Relaxed point defects in Ba4GaON3 (Pbca)

Each is one defect in a periodic cell, named by the atoms that it adds and removes. Nearby atoms may have rearranged, and its site needn't be the most stable one. Unless it was free, the lattice is the bulk crystal's, which may come from another functional.

One interstitial N atom (Ba64Ga16N49O16, charge +3), loosely relaxed in r2SCAN:
145
Lattice="-7.8764 0 7.8645 7.8764 0 7.8645 0 24.7194 0" pbc="T T T"
N -0.477 21.571 0.99
Ba -0.023 1.36 1.084
N 1.163 15.574 1.204
Ba -1.065 10.846 1.268
Ba 0.438 18.906 1.85
Ba -0.43 6.735 2.065
Ba 1.117 23.094 2.578
N -1.204 3.152 2.713
Ba -0.124 13.851 2.758
N 0.541 9.283 2.91
Ba 1.413 3.825 3.352
O -2.135 24.105 3.595
Ba 2.422 15.995 3.7
Ga -1.545 16.572 3.803
N -1.446 18.443 3.832
Ga -2.317 4.194 3.877
N -2.345 6.081 3.942
O -2.062 11.576 3.865
N 1.512 6.328 3.965
N 2.516 18.58 4.006
Ga 2.401 20.447 3.989
Ga 1.636 8.213 4.063
O 1.903 12.999 4.147
O 1.695 0.679 4.209
Ba -2.456 8.88 4.206
Ba -1.485 21.027 4.155
Ba -1.003 1.252 4.914
N -3.487 3.137 4.995
N 4.339 3.138 5.002
N -0.515 15.507 5.033
N 1.167 21.443 5.04
N -5.05 9.149 5.137
Ba -4.054 23.158 5.102
Ba 3.77 23.156 5.065
N 2.781 9.19 5.201
Ba 0.169 10.904 5.18
Ba -2.809 13.912 5.216
Ba 5.075 13.931 5.187
Ba -4.328 5.827 5.81
Ba 3.457 5.75 5.815
Ba 0.442 18.183 5.787
N 0.64 3.43 5.993
Ba -0.428 6.381 6.009
Ba -3.485 18.115 5.975
Ba 4.405 18.071 5.963
Ba -5.133 1.485 6.563
Ba 1.093 13.888 6.624
N -2.752 21.506 6.633
N 5.136 21.458 6.57
Ba 3.049 1.394 6.75
N -1.122 9.071 6.747
Ba -3.791 10.944 6.726
Ba 4.104 10.982 6.68
N 3.439 15.432 6.796
N -4.444 15.473 6.795
Ba 0.017 23.219 6.764
N 0.262 3.231 7.071
Ba 2.514 20.941 7.484
O -1.612 0.633 7.569
O 5.655 0.791 7.609
Ba -5.374 20.995 7.628
Ba -6.251 8.774 7.695
O -1.947 13.007 7.718
O 5.977 13.03 7.693
Ga -1.552 20.519 7.732
Ga 6.329 20.479 7.682
N -2.456 6.226 7.814
N 5.307 6.307 7.841
Ga -2.408 8.13 7.798
Ga 5.444 8.19 7.761
Ba 1.637 8.877 7.807
N -1.445 18.65 7.784
N 6.405 18.611 7.787
Ga -6.381 4.198 7.889
N -5.403 18.428 7.903
N 2.496 18.387 7.901
Ba -2.533 3.556 8.044
N -6.465 6.059 8.032
O -5.931 11.601 8.044
O 1.927 11.595 8.026
Ga 2.387 16.529 7.982
Ga -5.506 16.561 7.978
O 2.275 23.808 7.976
O -5.937 24.069 7.994
Ba 5.599 3.751 8.081
N 1.515 6.115 8.055
Ba -1.444 16.048 8.099
Ba 6.423 16.026 8.114
Ga 1.867 4.463 8.52
N -5.085 3.165 8.856
N 2.586 2.927 8.988
N -3.454 9.176 8.992
N 4.472 9.279 9
Ba -4.029 13.89 9.02
Ba 3.87 13.861 9.02
N -0.51 21.595 8.955
Ba 4.952 23.155 9.041
N 1.16 15.552 9.06
Ba -2.826 23.232 9.074
Ba -1.123 10.813 9.178
Ba 0.07 1.395 9.43
Ba -4.344 6.486 9.742
Ba 0.48 18.916 9.712
Ba 3.646 6.758 9.914
Ba -3.493 18.807 9.889
Ba 4.381 18.849 9.901
Ba -0.465 6.568 9.992
Ba 1.241 23.048 10.45
N -1.225 3.227 10.635
Ba -5.023 10.922 10.572
Ba 2.855 10.936 10.635
Ba -0.109 13.847 10.603
N -2.774 15.594 10.604
N 5.114 15.56 10.613
N -4.46 21.517 10.609
Ba 3.993 1.482 10.702
N 0.538 9.245 10.738
N 3.469 21.498 10.72
Ba -4.037 1.477 10.759
O -2.222 24.24 11.486
Ba 2.444 15.986 11.569
Ga -1.522 16.578 11.645
Ga -2.414 4.221 11.725
O -2.109 11.555 11.707
N -1.422 18.449 11.675
O 1.683 0.771 11.845
N -2.473 6.093 11.815
Ba 1.346 3.683 11.871
N 1.489 6.291 11.888
Ga 1.586 8.18 11.935
N 2.501 18.57 11.879
Ga 2.414 20.434 11.929
Ba -1.508 21.001 11.941
Ba -2.56 8.753 12.035
O 1.923 13.026 12.008
N -0.507 15.508 12.875
N 1.176 21.461 12.942
Ba -1.197 1.468 13.045
Ba 0.072 10.871 13.003
Ba 0.44 18.187 13.656
Ba -0.47 6.211 13.889
Ba 1.088 13.878 14.472
Ba -0.084 23.141 14.477
N 0.391 3.149 14.6
N -1.118 9.085 14.592

One interstitial N atom (Ba64Ga16N49O16, charge -1), loosely relaxed in r2SCAN:
145
Lattice="-7.8764 0 7.8645 7.8764 0 7.8645 0 24.7194 0" pbc="T T T"
Ba -1.035 11.07 1.108
N -0.526 21.518 1.106
Ba 0.039 1.636 1.2
Ba 0.403 18.8 1.854
Ba -0.382 5.72 2.072
N 0.441 9.197 2.72
Ba 1.021 23.258 2.708
Ba -0.062 13.895 2.823
N -1.289 3.164 2.87
O -1.771 11.811 3.622
Ba 2.533 16.069 3.634
Ba -2.088 8.731 3.729
Ga -1.601 16.552 3.795
O -1.773 23.923 3.802
N -2.421 6.087 3.903
Ga 1.462 8.139 3.92
N -1.508 18.422 3.888
Ga -2.486 4.218 3.963
N 1.506 6.266 4.01
O 2.244 13.215 3.963
N 2.435 18.67 3.956
Ga 2.333 20.535 4.031
Ba 1.829 3.629 4.134
O 2.066 0.583 4.224
Ba -1.429 21.023 4.18
N 2.7 9.193 4.948
N -0.511 15.477 4.973
Ba -4.01 23.198 5.026
Ba 3.852 23.199 5.025
N -3.501 3.138 5.147
Ba -2.94 13.797 5.105
Ba 4.977 13.805 5.115
N 1.147 21.521 5.145
Ba -1.102 1.554 5.183
N 4.357 3.119 5.162
Ba 0.13 10.861 5.236
Ba 3.549 6.623 5.816
Ba 0.435 18.098 5.788
Ba -4.26 6.73 5.887
Ba -0.418 5.908 6.003
Ba -3.529 18.273 5.979
Ba 4.345 18.267 5.974
N -1.308 9.152 6.517
Ba 1.2 13.964 6.499
N 6.686 9.186 6.698
Ba -3.808 10.701 6.699
Ba 4.004 10.729 6.679
N -4.465 15.596 6.706
N 3.408 15.581 6.689
N -2.779 21.473 6.703
N 5.095 21.486 6.697
Ba -0.149 23.25 6.659
Ba -4.972 1.307 6.755
Ba 2.878 1.296 6.755
N 0.452 3.124 6.79
O -2.256 12.956 7.56
O 5.694 13.012 7.598
N -1.457 18.577 7.746
N 6.41 18.589 7.738
Ga -1.535 20.459 7.725
Ga 6.334 20.469 7.727
Ba -5.489 21.116 7.669
Ba 2.395 21.106 7.657
O -2.222 0.744 7.794
O 5.648 0.786 7.819
Ba -2.698 3.739 7.826
Ba 5.184 3.713 7.793
Ga -6.184 4.185 7.843
Ga 1.688 4.156 7.848
N 1.716 6.018 7.77
N -6.163 6.05 7.799
Ga 5.64 8.174 7.915
Ba 1.295 8.646 7.856
O -6.284 11.591 7.859
O 1.726 11.599 7.865
N -2.279 6.299 7.965
N 5.621 6.304 7.989
Ga -2.107 8.212 8.027
Ba -6.584 8.654 7.991
Ba -1.55 15.956 8.013
Ba 6.307 15.963 8.022
Ga -5.48 16.629 7.965
Ga 2.397 16.608 7.958
N -5.394 18.506 7.972
N 2.485 18.484 7.976
O 1.913 23.946 8.083
O -6.008 24.003 8.098
N -3.605 9.185 8.866
N 4.407 9.223 8.953
Ba -1.01 11.066 9.025
Ba -4.141 13.83 9.046
N -6.741 15.613 8.966
N 1.152 15.577 8.966
N -0.518 21.511 8.969
Ba 0.013 1.628 9.08
N -5.191 3.133 9.086
N 2.707 3.133 9.092
Ba 3.745 13.822 9.072
Ba 5.073 23.134 9.144
Ba -2.782 23.121 9.152
N -0.57 8.529 9.716
Ba 0.409 18.824 9.72
Ba -4.3 6.549 9.77
Ba 3.524 6.504 9.772
Ba -0.392 5.773 9.913
Ba -3.502 18.986 9.906
Ba 4.373 18.98 9.906
Ba -3.787 1.473 10.52
Ba 4.111 1.487 10.527
N 0.478 9.137 10.484
Ba -5.057 10.792 10.544
Ba 2.823 10.781 10.53
N -2.77 15.555 10.525
N 5.099 15.579 10.527
Ba 1.045 23.252 10.565
N -1.362 3.1 10.719
Ba -0.042 13.872 10.698
N -4.454 21.613 10.724
N 3.425 21.609 10.727
Ba 2.522 16.087 11.493
O -1.756 11.757 11.569
Ga -1.596 16.542 11.649
Ba -2.16 8.76 11.704
N -1.506 18.411 11.744
O -1.77 23.91 11.682
Ga -2.494 4.193 11.831
N -2.418 6.053 11.811
Ga 1.472 8.111 11.822
O 2.251 13.222 11.821
N 2.432 18.671 11.825
N 1.548 6.255 11.894
Ga 2.337 20.536 11.903
Ba 1.836 3.648 12.004
O 2.111 0.57 12.088
Ba -1.429 21.021 12.053
N 2.59 9.268 12.82
N -0.507 15.471 12.834
Ba -1.111 1.547 13.037
N 1.148 21.524 13.011
Ba 0.226 10.87 13.193
Ba 0.43 18.098 13.656
Ba -0.391 5.933 13.862
Ba 1.19 13.985 14.392
Ba -0.151 23.25 14.519
N 0.45 3.162 14.641

One interstitial N atom (Ba64Ga16N49O16, charge +2, atomic moments summing to 0.6 μB), loosely relaxed in r2SCAN:
145
Lattice="-7.8764 0 7.8645 7.8764 0 7.8645 0 24.7194 0" pbc="T T T"
N -0.502 21.572 1.003
Ba -0.008 1.387 1.083
N 1.154 15.568 1.198
Ba -1.078 10.832 1.272
Ba 0.426 18.91 1.851
Ba -0.423 6.76 2.062
Ba 1.094 23.106 2.598
N -1.184 3.153 2.713
Ba -0.126 13.845 2.745
N 0.539 9.317 2.904
Ba 1.42 3.86 3.37
O -2.093 24.118 3.636
Ba 2.419 15.991 3.697
Ga -1.555 16.566 3.802
N -1.457 18.438 3.836
Ga -2.307 4.192 3.864
N -2.357 6.074 3.916
O -2.093 11.563 3.862
N 1.508 6.367 3.953
N 2.503 18.574 4.006
Ga 2.386 20.444 3.997
Ga 1.628 8.232 4.06
O 1.908 13.011 4.134
O 1.768 0.608 4.226
Ba -2.456 8.826 4.223
Ba -1.492 21.024 4.162
Ba -0.963 1.314 4.984
N -3.439 3.123 5.009
N 4.369 3.128 4.99
N -0.523 15.495 5.025
N -5.051 9.151 5.141
N 1.149 21.432 5.052
Ba -4.035 23.181 5.116
Ba 3.747 23.172 5.065
N 2.787 9.214 5.186
Ba 0.143 10.904 5.155
Ba -2.824 13.906 5.203
Ba 5.069 13.926 5.181
Ba 3.44 5.721 5.812
Ba -4.323 5.794 5.809
Ba 0.435 18.174 5.788
N 0.731 3.451 5.997
Ba -0.405 6.275 6.009
Ba -3.494 18.121 5.979
Ba 4.391 18.076 5.964
Ba -5.098 1.502 6.581
Ba 1.088 13.881 6.617
N -2.767 21.497 6.642
N 5.108 21.458 6.588
Ba 3.036 1.419 6.74
N -1.101 9.061 6.73
Ba -3.783 10.934 6.722
Ba 4.107 10.975 6.683
N 3.429 15.435 6.793
N -4.452 15.473 6.791
Ba -0.009 23.217 6.759
N 0.368 3.187 7.108
Ba 2.495 20.954 7.496
O -1.683 0.58 7.606
O 5.672 0.797 7.626
Ba -5.389 21.007 7.635
Ga 5.453 8.174 7.744
Ba -6.264 8.755 7.664
O -1.947 13.009 7.713
O 5.978 13.041 7.693
Ga -1.559 20.513 7.736
Ga 6.308 20.477 7.693
N -2.472 6.229 7.79
N 5.302 6.298 7.811
Ga -2.395 8.122 7.771
Ba 1.62 8.868 7.762
N -1.452 18.642 7.787
N 6.396 18.608 7.788
Ga -6.362 4.207 7.905
N -5.414 18.429 7.907
N 2.488 18.392 7.91
N -6.46 6.07 8.033
O -5.907 11.626 8.038
O 1.961 11.622 8.042
Ga 2.379 16.531 7.985
Ga -5.514 16.56 7.976
O 2.243 23.834 7.988
O -5.948 24.066 7.993
Ba -2.488 3.588 8.066
Ba 5.551 3.751 8.118
N 1.507 6.146 8.056
Ba -1.458 16.04 8.099
Ba 6.405 16.024 8.115
Ga 1.771 4.445 8.459
N -5.065 3.177 8.868
N 2.655 2.999 9.004
N -3.427 9.184 8.976
N 4.48 9.261 8.988
Ba -4.041 13.88 9.011
Ba 3.852 13.852 9.018
N -0.516 21.591 8.956
N 1.152 15.548 9.057
Ba -2.83 23.23 9.088
Ba 4.953 23.161 9.051
Ba -1.126 10.801 9.18
Ba 0.079 1.399 9.372
Ba -4.338 6.523 9.742
Ba 0.465 18.923 9.718
Ba 3.618 6.733 9.877
Ba -3.507 18.817 9.893
Ba 4.372 18.865 9.905
Ba -0.463 6.608 9.991
Ba 1.223 23.064 10.467
N -1.189 3.233 10.629
Ba -5.013 10.916 10.566
Ba 2.877 10.919 10.63
Ba -0.11 13.836 10.598
N -2.779 15.587 10.603
N 5.101 15.554 10.614
N -4.481 21.517 10.619
Ba -4.021 1.478 10.75
Ba 4.023 1.473 10.699
N 0.543 9.25 10.743
N 3.466 21.523 10.738
O -2.203 24.218 11.516
Ba 2.434 15.992 11.566
Ga -1.531 16.577 11.644
Ga -2.401 4.219 11.705
O -2.094 11.566 11.7
N -1.436 18.451 11.68
O 1.715 0.773 11.835
Ba 1.382 3.671 11.813
N -2.483 6.089 11.799
N 1.48 6.293 11.894
Ga 1.585 8.176 11.943
N 2.493 18.582 11.88
Ga 2.406 20.448 11.936
O 1.929 13.027 12
Ba -1.53 21.015 11.956
Ba -2.55 8.728 12.069
N -0.512 15.504 12.87
N 1.158 21.468 12.948
Ba -1.18 1.487 13.047
Ba 0.079 10.867 12.991
Ba 0.428 18.191 13.659
Ba -0.469 6.104 13.888
Ba 1.082 13.875 14.471
Ba -0.106 23.15 14.489
N 0.424 3.164 14.592
N -1.107 9.085 14.587

One interstitial Ba atom (Ba65Ga16N48O16, charge +2), loosely relaxed in r2SCAN:
145
Lattice="-7.8764 0 7.8645 7.8764 0 7.8645 0 24.7194 0" pbc="T T T"
N -0.462 21.662 1.09
Ba 0.023 1.28 1.229
N 1.236 15.637 1.29
Ba -1.311 10.829 1.365
Ba 0.517 18.971 1.922
Ba -0.45 6.58 1.998
N -1.153 3.148 2.723
Ba -0.057 13.921 2.721
Ba 1.2 23.129 2.675
N -2.738 15.656 2.837
N 0.42 9.335 2.89
Ba 3.221 11.363 3.259
Ba 1.382 3.634 3.713
O -2.064 24.113 3.701
Ga -2.373 4.126 3.798
N -2.516 5.992 3.779
Ba 2.525 16.005 3.782
O 1.7 0.839 3.939
N 1.535 6.418 3.919
O -2.347 11.543 3.944
Ga -1.484 16.664 3.85
N -1.385 18.535 3.862
Ga 1.597 8.286 4.023
Ba -2.537 8.582 4.138
N 2.554 18.637 4.068
Ga 2.462 20.507 4.099
Ba -1.437 21.095 4.161
O 1.875 13.128 4.315
N 4.425 3.016 4.872
N -3.464 3.065 4.961
Ba -1.031 1.429 5.099
N 2.724 9.35 5.135
Ba -0.025 10.914 5.104
N -0.461 15.613 5.084
N 1.218 21.522 5.121
Ba -3.986 23.197 5.174
Ba 3.891 23.227 5.172
Ba -2.687 14.076 5.278
Ba 5.236 14.07 5.411
Ba 3.489 5.658 5.733
Ba -4.39 5.678 5.761
Ba 0.493 18.227 5.842
Ba -0.418 5.967 5.939
Ba -3.427 18.181 6.035
Ba 4.438 18.195 6.041
Ba -3.826 10.974 6.258
Ba -5.103 1.469 6.52
Ba 2.881 1.555 6.578
N 0.551 3.244 6.619
N -1.349 9.238 6.669
N 6.424 9.448 6.7
Ba 4.034 10.973 6.73
Ba 1.06 13.905 6.746
N -2.713 21.518 6.677
N 5.134 21.531 6.689
Ba -0.058 23.226 6.732
N -4.405 15.541 6.807
N 3.561 15.552 6.917
N 5.517 6.335 7.535
N -2.546 6.259 7.619
Ba 2.477 21.053 7.629
O -1.836 0.667 7.658
Ga -2.473 8.132 7.743
Ga 5.374 8.203 7.681
Ba 1.501 8.774 7.712
O -1.645 13.218 7.704
Ba -5.332 21.063 7.668
O 5.648 0.805 7.827
N -1.401 18.674 7.847
Ga -1.501 20.53 7.759
Ga 6.359 20.56 7.783
Ba -2.32 3.501 7.918
Ga 1.512 4.259 7.911
N -6.641 5.831 7.878
O 6.176 13.201 7.92
N 6.463 18.703 7.857
Ga -6.382 3.99 7.98
N 1.395 6.139 7.978
Ga -5.447 16.608 8.037
N -5.34 18.474 7.965
N 2.51 18.492 7.954
O -5.789 23.999 8.023
O 2.04 24.06 8.043
Ga 2.445 16.626 8.062
Ba 5.463 3.511 8.181
O 2.056 11.793 8.172
Ba -1.351 16.147 8.226
Ba 6.463 16.141 8.215
O -5.447 11.922 8.293
Ba -5.747 9.519 8.708
N 2.8 3.279 8.937
Ba -3.865 13.942 8.933
N -0.443 21.619 8.942
Ba 0.227 1.423 9.027
N -4.973 3.191 8.955
N 4.318 9.104 9.008
Ba -1.217 10.832 9.056
Ba 3.896 13.957 9.092
Ba 4.997 23.182 9.114
N -3.316 9.009 9.241
N 1.245 15.638 9.16
Ba -2.745 23.18 9.157
Ba -4.461 6.158 9.606
Ba 3.578 6.393 9.566
Ba 0.507 18.987 9.795
Ba -0.55 6.538 9.887
Ba -3.446 18.879 9.974
Ba 4.406 18.912 9.972
Ba -3.993 1.38 10.519
N -1.068 3.198 10.548
N 0.5 9.257 10.509
Ba 2.843 10.946 10.543
Ba 4.02 1.386 10.597
Ba -0.091 13.878 10.617
Ba 1.137 23.161 10.564
N -2.698 15.615 10.726
N -4.374 21.574 10.738
N 3.447 21.576 10.752
Ba 1.59 3.684 11.35
Ga -2.487 4.059 11.456
N -2.599 5.928 11.607
Ga 1.6 8.193 11.613
O -2.147 11.806 11.63
Ba 2.447 16.066 11.685
Ga -1.457 16.63 11.742
N -1.366 18.496 11.741
O -1.881 23.929 11.661
O 1.723 0.87 11.771
N 2.529 18.64 11.941
N 1.22 6.373 12.01
Ba -2.664 8.495 11.956
Ga 2.434 20.51 11.984
Ba -1.459 21.073 12.068
O 1.762 12.868 12.169
Ba -0.036 10.923 12.812
Ba -1.074 1.41 12.863
N 2.675 9.138 12.904
N -0.422 15.583 12.989
N 1.214 21.521 13.041
Ba -0.634 5.087 13.652
Ba 0.487 18.253 13.744
Ba 0.614 7.814 14.353
Ba 1.111 13.896 14.585
Ba -0.047 23.216 14.57
N 0.457 2.835 14.723

One interstitial Ba atom (Ba65Ga16N48O16, charge +1, atomic moments summing to 0.5 μB), loosely relaxed in r2SCAN:
145
Lattice="-7.8764 0 7.8645 7.8764 0 7.8645 0 24.7194 0" pbc="T T T"
N -0.464 21.664 1.099
Ba 0.042 1.294 1.214
Ba -1.291 10.813 1.315
N 1.234 15.629 1.299
Ba 0.523 18.982 1.931
Ba -0.451 6.617 1.963
N -1.176 3.111 2.702
Ba -0.07 13.898 2.72
Ba 1.209 23.124 2.674
N 0.388 9.314 2.892
N -2.727 15.667 2.857
Ba 3.204 11.384 3.263
Ba 1.327 3.666 3.718
O -2.079 24.087 3.709
Ga -2.351 4.114 3.806
N -2.469 5.976 3.799
Ba 2.493 15.993 3.808
N 1.546 6.414 3.887
O -2.347 11.564 3.925
Ga -1.469 16.674 3.865
N -1.376 18.549 3.86
O 1.709 0.819 3.956
Ga 1.594 8.284 4.014
Ba -2.654 8.596 4.039
N 2.561 18.63 4.081
Ga 2.477 20.501 4.097
Ba -1.455 21.107 4.155
O 1.862 13.154 4.325
N 4.419 3.012 4.884
N -3.467 3.052 4.952
Ba -1.042 1.404 5.094
Ba -0.043 10.856 5.102
N -0.462 15.642 5.124
N 1.228 21.516 5.115
N 2.693 9.343 5.152
Ba -4.003 23.2 5.188
Ba 3.895 23.235 5.176
Ba -2.674 14.068 5.294
Ba 5.248 14.076 5.409
Ba -4.397 5.667 5.734
Ba 3.471 5.653 5.733
Ba 0.495 18.27 5.844
Ba -0.425 6.151 5.935
Ba -3.423 18.159 6.043
Ba 4.443 18.175 6.044
Ba -3.83 10.96 6.288
Ba -5.101 1.482 6.519
Ba 2.823 1.562 6.542
N 0.521 3.244 6.601
N -1.379 9.189 6.64
N 6.417 9.42 6.601
Ba 4.052 10.962 6.703
N -2.713 21.518 6.68
N 5.139 21.54 6.694
Ba -0.054 23.213 6.733
Ba 1.063 13.885 6.753
N -4.414 15.525 6.809
N 3.56 15.556 6.918
N 5.489 6.318 7.54
O -1.821 0.628 7.639
N -2.561 6.222 7.617
Ga 5.394 8.194 7.632
Ba 2.502 21.056 7.641
Ga -2.504 8.1 7.726
O -1.608 13.251 7.722
Ba -5.31 21.052 7.679
O 5.702 0.77 7.761
Ba 1.6 8.784 7.849
Ga -1.513 20.528 7.772
Ga 6.352 20.563 7.797
Ba -2.279 3.543 7.901
Ga 1.474 4.258 7.898
N -6.634 5.856 7.857
O 6.21 13.234 7.95
N 2.509 18.494 7.946
N -1.408 18.674 7.866
N 6.458 18.706 7.873
Ga -6.385 4.015 7.966
N 1.383 6.134 7.989
Ga -5.455 16.591 8.037
N -5.34 18.462 7.967
O -5.763 23.981 8.021
O 2.049 24.047 8.043
Ga 2.438 16.626 8.058
Ba 5.433 3.483 8.168
O 2.116 11.831 8.192
Ba -1.316 16.136 8.218
Ba 6.494 16.136 8.224
O -5.435 11.943 8.426
Ba -5.768 9.511 8.704
N 2.753 3.259 8.935
N 4.38 9.152 8.946
N -0.447 21.62 8.946
Ba 0.214 1.408 9.036
N -5.003 3.184 8.956
Ba -3.826 13.943 8.968
Ba -1.262 10.802 9.063
Ba 3.903 13.959 9.099
Ba 4.998 23.207 9.118
N -3.333 8.978 9.224
N 1.247 15.645 9.169
Ba -2.751 23.188 9.161
Ba -4.462 6.139 9.594
Ba 3.591 6.308 9.566
Ba 0.519 19 9.803
Ba -0.545 6.599 9.911
Ba -3.44 18.815 9.986
Ba 4.404 18.864 9.981
Ba -3.992 1.409 10.511
N -1.101 3.162 10.541
Ba 3.983 1.408 10.61
N 0.401 9.305 10.582
Ba 2.879 10.969 10.56
Ba -0.098 13.857 10.618
Ba 1.139 23.142 10.57
N -4.365 21.559 10.73
N 3.453 21.559 10.744
N -2.71 15.657 10.752
Ba 1.513 3.705 11.358
Ga -2.48 4.059 11.474
Ga 1.736 8.195 11.498
N -2.594 5.923 11.616
O -2.175 11.898 11.586
Ba 2.423 16.039 11.71
N -1.345 18.508 11.748
O -1.878 23.915 11.659
O 1.729 0.823 11.794
Ga -1.439 16.639 11.757
Ba -2.676 8.496 11.95
N 1.201 6.385 12.022
N 2.538 18.627 11.957
Ga 2.448 20.498 11.985
Ba -1.475 21.073 12.069
O 1.8 12.925 12.153
Ba -0.014 10.882 12.727
Ba -1.082 1.402 12.893
N 2.649 9.218 12.937
N -0.413 15.594 13.011
N 1.224 21.509 13.041
Ba -0.657 5.112 13.694
Ba 0.494 18.278 13.754
Ba 0.702 7.87 14.235
Ba 1.111 13.849 14.593
Ba -0.032 23.209 14.575
N 0.463 2.845 14.709

One interstitial Ga atom (Ba64Ga17N48O16, charge +3), loosely relaxed in r2SCAN:
145
Lattice="-7.8764 0 7.8645 7.8764 0 7.8645 0 24.7194 0" pbc="T T T"
Ba -0.944 10.847 1.143
N -0.499 21.639 1.093
Ba 0.079 1.372 1.207
N 1.235 15.511 1.245
Ba 0.473 19.023 1.927
Ba -0.399 6.595 1.995
N 1.086 9.287 2.492
N -1.122 3.211 2.749
Ba 1.129 23.164 2.703
N -2.718 15.603 2.813
Ba -0.124 13.855 2.878
Ba 3.429 11.294 3.5
Ba 1.478 3.654 3.671
O -1.764 11.675 3.693
Ba 2.476 16.054 3.711
O -2.009 24.077 3.745
Ga -2.358 4.206 3.788
N -2.464 6.088 3.797
Ga -1.505 16.628 3.866
N -1.417 18.49 3.875
O 1.745 0.856 4.004
Ga 1.812 8.257 4.016
Ba -2.538 8.734 3.983
N 1.433 6.451 4.065
N 2.526 18.647 4.065
Ga 2.424 20.518 4.112
Ba -1.474 21.076 4.21
O 2.057 13.186 4.28
N 4.409 3.066 4.955
N -3.413 3.173 5.019
Ba -1.026 1.496 5.128
N -0.479 15.559 5.096
N 1.166 21.51 5.146
Ba -4.028 23.21 5.124
N 2.814 9.329 5.188
Ba 0.103 10.932 5.238
Ba 3.851 23.224 5.172
Ba -2.755 13.978 5.289
Ba 5.145 14.044 5.404
Ba -4.347 5.768 5.726
Ba 3.486 5.711 5.796
Ba 0.484 18.236 5.845
Ba -0.449 5.806 5.951
Ba -3.471 18.18 6.049
Ba 4.406 18.202 6.044
Ba -3.992 10.891 6.381
N 6.497 9.198 6.537
Ba -5.042 1.438 6.587
Ba 2.832 1.531 6.61
N -1.42 9.335 6.628
Ba 1.141 13.946 6.727
N -2.771 21.51 6.692
N 5.098 21.508 6.689
Ba -0.103 23.239 6.718
N 0.513 3.155 6.756
Ba -6.772 8.178 6.799
N -4.455 15.492 6.794
Ba 4.036 10.862 6.947
N 3.56 15.524 6.948
Ba 1.339 8.632 7.644
O -2.015 0.78 7.742
N 5.431 6.246 7.73
Ga 5.438 8.113 7.67
Ga -2.518 8.227 7.663
O -1.876 13.16 7.684
Ba -5.385 21.073 7.652
Ba 2.451 21.074 7.653
O 5.761 0.766 7.76
N -2.528 6.391 7.782
O -6.249 10.934 7.773
O 6.028 13.033 7.757
N -1.425 18.663 7.83
N 6.455 18.682 7.848
Ga -1.542 20.527 7.76
Ga 6.338 20.547 7.765
N -6.565 5.888 7.906
N 1.43 6.074 7.939
Ba -2.456 3.507 7.971
Ga -6.328 4.048 7.961
Ga 1.551 4.197 7.973
O 1.59 11.499 7.968
Ga -5.489 16.57 8.024
N -5.398 18.437 7.985
N 2.497 18.476 7.989
O -5.857 24.006 8.048
O 1.985 24.042 8.034
Ga 2.448 16.61 8.083
Ba 5.434 3.563 8.175
Ba -1.366 16.105 8.152
Ba 6.48 16.149 8.236
N -3.742 9.358 8.811
Ba -1.089 10.956 8.949
N -5.023 3.197 9.037
N 2.801 3.241 9.044
N 4.449 9.161 8.965
N -0.496 21.614 8.955
Ba 0.13 1.465 9.057
Ga -5.546 9.745 9.06
Ba -3.925 13.938 9.052
N 1.222 15.598 9.13
Ba 5.023 23.191 9.128
Ba 3.973 13.921 9.166
Ba -2.815 23.187 9.153
Ba -4.487 6.38 9.635
Ba 3.533 6.446 9.657
Ba 0.465 18.981 9.785
Ba -0.51 6.206 9.884
Ba -3.491 18.911 9.955
Ba 4.395 18.969 9.961
Ba 2.685 10.847 10.422
N 0.39 9.185 10.496
Ba -3.921 1.394 10.589
Ba 4.088 1.43 10.625
N -1.087 3.276 10.61
N -2.712 15.587 10.633
Ba 1.114 23.194 10.559
Ba -0.136 13.889 10.664
N -4.43 21.592 10.749
N 3.419 21.594 10.743
O -1.97 11.839 11.542
Ba 1.566 3.564 11.558
Ga -2.485 4.126 11.575
N -2.631 6.003 11.643
Ga 1.495 8.141 11.616
Ba 2.453 16.1 11.619
Ga -1.508 16.614 11.699
N -1.435 18.472 11.743
O -1.935 23.981 11.667
O 1.899 0.794 11.894
N 2.52 18.648 11.925
Ba -2.335 8.507 11.959
Ga 2.399 20.518 11.965
N 1.254 6.347 12.083
O 1.893 12.879 12.103
Ba -1.495 21.086 12.053
N 2.809 9.126 12.622
Ba 0.03 10.938 12.907
N -0.451 15.548 12.933
Ba -1.153 1.467 13.018
N 1.161 21.496 13.025
Ba 0.461 18.262 13.715
Ba -0.563 5.362 13.783
Ba 1.069 13.961 14.464
Ba -0.086 23.227 14.565
N 0.523 2.927 14.661
